Crystal record: KNaCa2Cl2Br4 (Amm2)

This crystal was built from KCaClBr2 (Cmcm; itself a constructed crystal) by replacing 50% of the K by Na in an ordered pattern.

r2SCAN: meta-GGA DFT (our DFT code), gave the structure
G0W0@HSE06: many-body GW (VASP), at the r2SCAN geometry
PBEsol: plane-wave DFT (our DFT code), relaxed for itself

Computing times, on virtual CPUs of a shared AMD EPYC server
Method | k-points | One run
r2SCAN (our DFT code) | 7×7×3 | 83 s on 1 CPU
PBEsol (our DFT code) | 7×7×3 | 40 s on 1 CPU
r2SCAN+D3(BJ) (our DFT code) | 7×7×3 | 40 s on 1 CPU
TM (VASP) | 7×7×3 | not given
DD-r2SCANH (our DFT code) | 4×4×2 | 94 s on 2 CPUs
HSE06 (our DFT code) | 4×4×2 | 51 s on 2 CPUs
G0W0@HSE06 (VASP) | 3×3×1 | not given
evGW@r2SCAN (VASP) | 3×3×1 | not given
One run is the wall time to compute the 10-atom cell from scratch, at fixed geometry with those k-points, plus any analysis of its bands, orbitals and charges, which differs between methods. One run of DD-r2SCANH (our DFT code) leaves out the run for its permittivity. Semilocal runs correct the energies, forces and stresses of HSE06 (our DFT code) for a coarse k-mesh, and a single run's time leaves them out.

The G0W0@HSE06 gap is rough, as its basis and k-mesh aren't fully converged. The formation energy's elemental references include the Br2 molecule.

data_KNaCa2Cl2Br4
_symmetry_space_group_name_H-M 'Amm2'
_symmetry_Int_Tables_number 38
_cell_length_a 10.133
_cell_length_b 4.211
_cell_length_c 13.751
_cell_angle_alpha 90
_cell_angle_beta 90
_cell_angle_gamma 90
loop_
_atom_site_label
_atom_site_fract_x
_atom_site_fract_y
_atom_site_fract_z
Cl1 0.5 0 0.9154
Cl2 0 0 0.0671
Na1 0.5 0 0.278
K1 0 0 0.7353
Ca1 0.2542 0 0.001
Br1 0.197 0 0.3623
Br2 0.3157 0 0.6388

Property | r2SCAN | G0W0@HSE06 | PBEsol
Band gap (eV) | 5.15 | 7.23 | 4.38
Formation energy (eV/atom) | −2.347 | n/a | −2.107
Volume per atom (Å³) | 29.34 | n/a | 28.46
Mean static permittivity | 7.8 | n/a | 8.0
Bulk modulus (GPa) | n/a | n/a | 21

In r2SCAN the valence edge is mainly Br p. evGW@r2SCAN tends to overestimate gaps. The self-consistent evGW@r2SCAN in the program VASP gives a band gap of 7.92 eV.

At 0 K, r2SCAN finds no imaginary vibration at the zone centre.